Relaxed surfaces of DyPt2In (P63/mmc)

Miller indices refer to the conventional cell with roughly a = 4.5 Å, c = 8.9 Å. A slab's termination, or an adsorbate's site, needn't be the most stable one. Unless it was free, the lattice is the bulk crystal's, which may come from another functional.

A (10-12) slab (8 Dy, 8 In and 16 Pt atoms), relaxed in PBEsol:
32
Lattice="4.5231 0 0 0 11.8366 0 0 0 26.9965" pbc="T T F"
Pt 2.262 3.124 8.026
In 0 6.537 8.81
Dy 0 9.853 8.812
Pt 2.262 8.041 8.862
In 2.262 0.762 9.053
Dy 0 3.217 9.614
Pt 2.262 5.282 9.585
Pt 0 0.406 10.548
Pt 2.262 10.276 10.501
Pt 0 5.54 11.543
Dy 2.262 7.474 11.557
In 2.262 4.086 12.026
In 0 9.972 12.076
Dy 2.262 0.692 12.518
Pt 0 2.565 12.473
Pt 0 7.611 13.439
Pt 2.262 9.751 13.558
Pt 2.262 2.96 14.523
Dy 0 4.833 14.478
In 2.262 7.39 14.921
In 0 1.44 14.97
Dy 0 9.888 15.44
Pt 2.262 11.822 15.454
Pt 2.262 5.119 16.449
Pt 0 7.086 16.496
Pt 0 0.243 17.412
Dy 2.262 2.308 17.382
In 0 4.763 17.944
Pt 0 9.321 18.134
Dy 2.262 7.509 18.184
In 2.262 10.825 18.187
Pt 0 2.401 18.971

A (10-13) slab (20 Dy, 20 In and 40 Pt atoms), relaxed in PBEsol:
80
Lattice="9.0462 0 0 2.2615 14.725 0 0 0 27.1419" pbc="T T F"
In 9.047 2.819 7.788
In 2.258 8.42 8.576
In 6.79 8.408 8.569
Pt 9.048 0.258 8.764
Pt 4.523 0.534 8.785
Dy 2.282 5.078 8.826
Dy 6.768 5.076 8.825
Pt 4.529 9.859 8.878
Pt 9.041 9.864 8.883
Pt 2.249 2.18 9.136
Pt 6.797 2.179 9.135
Pt 9.048 6.942 9.054
Pt 4.523 6.956 9.059
Dy 2.263 11.808 9.119
Dy 6.783 11.764 9.129
In 4.561 14.241 9.847
In 9.01 14.24 9.842
Pt 4.528 11.729 10.893
Pt 9.041 11.73 10.891
Dy 9.046 1.933 11.013
Dy 4.524 1.976 11.063
Pt 2.258 6.905 11.055
Pt 6.788 6.901 11.059
In 4.522 5.401 11.285
In 9.047 5.381 11.259
Pt 2.261 3.851 11.39
Pt 6.787 3.852 11.39
Dy 4.523 8.778 11.406
Dy 9.044 8.77 11.4
Pt 2.262 13.683 11.385
Pt 6.787 13.667 11.394
In 2.262 11.179 12.417
In 6.785 11.17 12.426
Pt 2.263 8.582 13.331
Pt 6.781 8.581 13.336
Dy 4.529 13.528 13.315
Dy 9.042 13.529 13.317
Pt 9.046 3.763 13.444
Pt 4.523 3.779 13.474
In 2.262 2.221 13.571
In 6.785 2.221 13.571
Pt 4.523 0.678 13.698
Pt 9.046 0.662 13.668
Dy 2.256 5.638 13.827
Dy 6.789 5.638 13.824
Pt 4.521 10.585 13.811
Pt 9.05 10.585 13.806
In 4.523 7.987 14.725
In 9.046 7.996 14.716
Pt 9.044 5.499 15.748
Dy 2.262 10.388 15.736
Dy 6.786 10.396 15.742
Pt 2.262 0.59 15.752
Pt 6.782 0.589 15.752
Pt 4.523 5.483 15.757
In 2.262 13.765 15.857
In 6.783 13.785 15.883
Dy 4.523 2.508 16.128
Dy 9.045 2.465 16.079
Pt 4.527 12.262 16.087
Pt 9.043 12.265 16.083
Pt 2.256 7.437 16.249
Pt 6.79 7.436 16.251
In 2.223 4.925 17.295
In 6.821 4.926 17.3
Pt 2.274 2.262 18.006
Pt 6.773 2.262 18.007
Dy 4.521 7.358 18.023
Dy 9.047 7.402 18.013
Pt 2.262 12.21 18.083
Pt 6.783 12.224 18.088
Pt 2.256 9.307 18.264
Pt 6.79 9.303 18.259
Dy 4.503 14.088 18.316
Dy 9.063 14.09 18.317
Pt 9.046 3.907 18.357
Pt 4.521 4.183 18.378
In 4.527 10.746 18.566
In 9.041 10.758 18.573
In 4.522 1.623 19.354

A (0001) slab (8 Dy, 8 In and 16 Pt atoms), relaxed in PBEsol with the first 18 atoms held:
32
Lattice="4.5231 0 0 0 7.8342 0 0 0 33.086" pbc="T T F"
Pt 0 2.611 12.107
Pt 2.262 6.529 12.107
In 0 0 12.913
In 2.262 3.917 12.913
Pt 2.262 1.306 13.72
Pt 0 5.223 13.72
Dy 0 2.611 15.131
Dy 2.262 6.529 15.131
Pt 2.262 1.306 16.543
Pt 0 5.223 16.543
In 0 0 17.35
In 2.262 3.917 17.35
Pt 0 2.611 18.156
Pt 2.262 6.529 18.156
Dy 2.262 1.306 19.568
Dy 0 5.223 19.568
Pt 0 2.611 20.98
Pt 2.262 6.529 20.98
Pt 2.262 1.308 8.079
In 0 7.688 8.244
In 2.262 3.97 8.488
Pt 0 2.598 9.296
Pt 2.262 6.524 9.258
Dy 0 5.214 10.642
Dy 2.262 1.303 10.753
In 2.262 3.884 21.711
In 0 0.033 21.823
Pt 0 5.219 22.474
Pt 2.262 1.308 22.737
Dy 0 2.705 23.886
Dy 2.262 6.435 23.956
Pt 0 5.217 25.185

A (11-20) slab (10 Dy, 10 In and 20 Pt atoms), relaxed in PBEsol:
40
Lattice="7.8342 0 0 0 8.873 0 0 0 24.3862" pbc="T T F"
In 3.917 0 7.554
In 3.917 4.437 7.554
Pt 1.342 0.849 7.8
Dy 6.613 2.218 7.801
Pt 1.342 3.588 7.8
Pt 6.492 5.285 7.8
Dy 1.221 6.655 7.801
Pt 6.492 8.024 7.8
Pt 5.205 0.814 9.912
Dy 2.629 2.218 9.929
Pt 5.205 3.622 9.912
Pt 2.629 5.251 9.912
Dy 5.205 6.655 9.929
Pt 2.629 8.059 9.912
In 0 0 9.962
In 0 4.437 9.962
In 3.917 0 12.193
Pt 1.311 0.812 12.193
Dy 6.517 2.218 12.193
Pt 1.311 3.624 12.193
In 3.917 4.437 12.193
Pt 6.524 5.249 12.193
Dy 1.317 6.655 12.193
Pt 6.524 8.061 12.193
In 0 0 14.425
In 0 4.437 14.425
Pt 5.205 0.814 14.474
Dy 2.629 2.218 14.457
Pt 5.205 3.622 14.474
Pt 2.629 5.251 14.474
Dy 5.205 6.655 14.457
Pt 2.629 8.059 14.474
Pt 1.342 0.849 16.586
Dy 6.613 2.218 16.585
Pt 1.342 3.588 16.586
Pt 6.492 5.285 16.586
Dy 1.221 6.655 16.585
Pt 6.492 8.024 16.586
In 3.917 0 16.832
In 3.917 4.437 16.832

A (10-11) slab (12 Dy, 12 In and 24 Pt atoms), relaxed in PBEsol:
48
Lattice="9.0462 0 0 2.2615 9.6992 0 0 0 26.0904" pbc="T T F"
In 9.045 4.345 7.815
Dy 2.266 1.44 8.283
Dy 6.785 1.44 8.291
Pt 2.26 9.357 8.811
Pt 6.789 9.395 8.797
In 4.53 7.918 9.226
In 9.041 7.886 9.198
Pt 2.24 4.214 9.303
Pt 6.805 4.229 9.302
Pt 9.051 2.245 9.749
Pt 4.525 2.336 9.724
Pt 2.26 6.819 10.302
Pt 6.786 6.837 10.317
Dy 4.527 5.044 10.952
Dy 9.04 5.034 11.002
In 2.273 2.519 11.339
In 6.779 2.514 11.331
Dy 2.258 9.582 11.546
Dy 6.786 9.623 11.522
Pt 4.528 7.79 12.095
Pt 9.04 7.808 12.089
Pt 4.526 2.73 12.827
Pt 9.05 2.719 12.81
In 2.261 6.525 13.035
In 6.786 6.546 13.055
Pt 2.258 0.641 13.264
Pt 6.781 0.653 13.28
Pt 4.518 5.28 13.996
Pt 9.052 5.262 14.002
Dy 6.789 3.489 14.544
Dy 2.26 3.447 14.568
In 4.511 0.852 14.751
In 9.052 0.857 14.76
Dy 4.519 8.026 15.139
Dy 9.053 8.036 15.088
Pt 2.261 6.234 15.774
Pt 6.786 6.252 15.788
Pt 6.78 1.126 16.342
Pt 2.26 1.035 16.366
Pt 2.241 8.841 16.789
Pt 6.806 8.856 16.788
In 4.516 5.152 16.864
In 9.052 5.185 16.892
Pt 2.258 3.675 17.293
Pt 6.786 3.713 17.279
Dy 4.518 1.932 17.808
Dy 9.046 1.931 17.799
In 9.047 8.725 18.275

A (10-10) slab (6 Dy, 6 In and 12 Pt atoms), relaxed in PBEsol with the first 8 atoms held:
24
Lattice="4.5231 0 0 0 8.873 0 0 0 25.7857" pbc="T T F"
Dy 0 2.218 11.587
Pt 0 5.243 11.587
Pt 0 8.066 11.587
Pt 2.262 0.807 12.893
Pt 2.262 3.63 12.893
Dy 2.262 6.655 12.893
In 0 0 14.199
In 0 4.437 14.199
Pt 2.262 5.296 7.822
Pt 2.262 8.014 7.822
Dy 2.262 2.218 7.878
Dy 0 6.655 8.923
Pt 0 0.81 8.95
Pt 0 3.626 8.95
In 2.262 4.448 10.304
In 2.262 8.862 10.304
Dy 2.262 2.218 15.438
Pt 2.262 5.259 15.554
Pt 2.262 8.05 15.554
Dy 0 6.655 16.734
Pt 0 0.816 16.779
Pt 0 3.621 16.779
In 2.262 0.302 18.146
In 2.262 4.135 18.146

A (20-23) slab (14 Dy, 14 In and 28 Pt atoms), relaxed in PBEsol with the first 17 atoms held:
56
Lattice="4.5231 0 0 2.2615 21.2842 0 0 0 27.043" pbc="T T F"
In 2.262 16.959 11.889
Pt 4.523 15.565 12.532
Pt 4.523 1.488 12.606
Dy 2.262 8.527 12.569
In 4.523 11.097 12.705
Dy 2.262 13.667 12.841
Pt 4.523 20.706 12.804
Pt 4.523 6.629 12.878
In 2.262 5.235 13.522
Pt 4.523 3.842 14.165
Pt 2.262 11.049 14.239
Dy 4.523 18.087 14.202
In 2.262 20.658 14.338
Pt 4.523 8.983 14.437
Dy 2.262 1.944 14.474
Pt 2.262 16.189 14.511
In 4.523 14.796 15.154
Dy 2.261 1.097 7.982
Pt 2.261 15.516 8.06
Pt 2.262 20.559 8.209
In 4.525 19.064 8.403
Pt 2.264 17.873 9.307
In 2.263 13.3 9.393
Pt 4.523 1.681 9.543
Pt 2.262 3.622 9.503
Dy 4.523 10.51 9.525
Dy 4.523 15.826 9.612
Pt 2.262 8.699 9.826
In 4.523 7.217 9.998
Pt 2.262 6.006 10.892
Pt 4.524 13.141 10.905
Dy 2.262 20.288 10.955
Pt 2.261 11.157 11.121
In 2.262 1.568 11.152
Dy 4.523 4.12 11.196
Pt 4.524 18.373 11.223
Dy 4.523 6.357 15.78
Pt 2.262 13.388 15.822
In 2.262 8.914 15.935
Pt 4.522 20.595 15.923
Pt 2.262 4.487 16.14
Dy 4.523 11.479 16.075
Pt 2.26 18.62 16.143
In 4.523 3.266 17.026
Pt 2.261 1.77 17.219
Dy 2.26 15.942 17.432
Pt 4.523 8.811 17.539
Dy 2.261 21.251 17.521
Pt 2.26 6.862 17.694
Pt 4.522 13.896 17.732
In 4.521 18.459 17.66
In 2.261 12.719 18.645
Pt 4.523 11.227 18.823
Pt 4.521 16.246 18.992
In 4.521 6.4 19.057
Dy 2.262 9.416 19.137

A (10-16) slab (16 Dy, 16 In and 32 Pt atoms), relaxed in PBEsol:
64
Lattice="4.5231 0 0 0 25.1219 0 0 0 25.6115" pbc="T T F"
In 0 3.219 7.735
In 2.262 15.701 7.841
Pt 2.262 1.823 7.936
Dy 2.262 10.106 7.987
Pt 2.262 18.337 8.055
Pt 2.262 13.054 8.329
Dy 2.262 21.298 8.408
Pt 2.262 4.569 8.459
In 2.262 24.533 9.021
Pt 0 14.76 9.112
Pt 0 22.977 9.077
Dy 0 6.322 9.188
In 0 12.011 9.252
Pt 0 9.254 9.416
Pt 0 0.919 9.542
Dy 0 17.69 9.559
Dy 2.262 2.662 10.521
Pt 2.262 19.45 10.545
Pt 2.262 11.087 10.588
In 2.262 8.374 10.781
In 0 20.947 10.849
Pt 2.262 5.659 10.959
Dy 2.262 14.058 10.955
Pt 2.262 22.49 11.009
Pt 0 15.764 11.765
Dy 0 24.188 11.793
Pt 0 7.407 11.933
In 0 4.677 12.136
Pt 0 1.955 12.219
In 2.262 17.236 12.168
Dy 0 10.364 12.315
Pt 0 18.73 12.392
Pt 2.262 12.129 13.22
Dy 2.262 20.495 13.297
Pt 2.262 3.783 13.393
In 0 13.623 13.443
In 2.262 1.06 13.476
Pt 2.262 23.452 13.678
Dy 2.262 6.671 13.818
Pt 2.262 15.095 13.847
Pt 0 8.369 14.603
Pt 0 0.078 14.653
Dy 0 16.801 14.657
In 2.262 9.912 14.762
In 0 22.485 14.831
Pt 0 19.772 15.023
Dy 0 3.075 15.091
Pt 0 11.409 15.066
Pt 2.262 4.818 16.069
Dy 2.262 13.169 16.053
Pt 2.262 21.605 16.195
In 2.262 18.848 16.36
Dy 2.262 24.538 16.424
Pt 2.262 7.882 16.534
Pt 2.262 16.099 16.5
In 0 6.326 16.591
Pt 0 1.168 17.153
Dy 0 9.561 17.204
Pt 0 17.805 17.283
Pt 0 12.522 17.556
Dy 0 20.753 17.624
Pt 0 3.914 17.675
In 0 15.158 17.771
In 2.262 2.518 17.877

A (21-30) slab (14 Dy, 14 In and 28 Pt atoms), relaxed in PBEsol with the first 19 atoms held:
56
Lattice="8.873 0 0 0 11.967 0 0 0 25.2102" pbc="T T F"
Pt 0.807 3.419 11.125
Pt 3.63 3.419 11.125
Dy 6.655 3.419 11.125
In 0 0.855 11.618
In 4.437 0.855 11.618
Dy 2.218 10.257 12.112
Pt 5.243 10.257 12.112
Pt 8.066 10.257 12.112
Pt 0.807 7.693 12.605
Pt 3.63 7.693 12.605
Dy 6.655 7.693 12.605
In 0 5.129 13.099
In 4.437 5.129 13.099
Dy 2.218 2.564 13.592
Pt 5.243 2.564 13.592
Pt 8.066 2.564 13.592
Pt 0.807 0 14.086
Pt 3.63 0 14.086
Dy 6.655 0 14.086
Pt 5.3 9.418 7.85
Pt 8.01 9.418 7.85
Dy 2.218 9.346 7.857
Pt 0.861 6.813 8.321
Pt 3.576 6.813 8.321
Dy 6.655 6.982 8.294
In 4.48 4.263 8.568
In 8.829 4.263 8.568
Pt 5.279 1.767 9.233
Pt 8.03 1.767 9.233
Dy 2.218 1.65 9.272
Pt 0.804 11.141 9.599
Pt 3.632 11.141 9.599
Dy 6.655 11.159 9.607
In 0.021 8.557 10.177
In 4.416 8.557 10.177
Dy 2.218 5.939 10.645
Pt 5.26 5.969 10.636
Pt 8.05 5.969 10.636
In 4.481 9.388 14.546
In 8.828 9.388 14.546
Dy 2.218 6.833 15.004
Pt 5.264 6.804 15.113
Pt 8.046 6.804 15.113
Pt 0.795 4.221 15.545
Pt 3.642 4.221 15.545
Dy 6.655 4.3 15.474
In 4.448 1.698 16.155
In 8.862 1.698 16.155
Dy 2.218 11.001 16.422
Pt 5.287 11.095 16.436
Pt 8.023 11.095 16.436
Pt 0.85 8.508 16.901
Pt 3.587 8.508 16.901
Dy 6.655 8.557 16.935
In 0.353 5.938 17.557
In 4.083 5.938 17.557
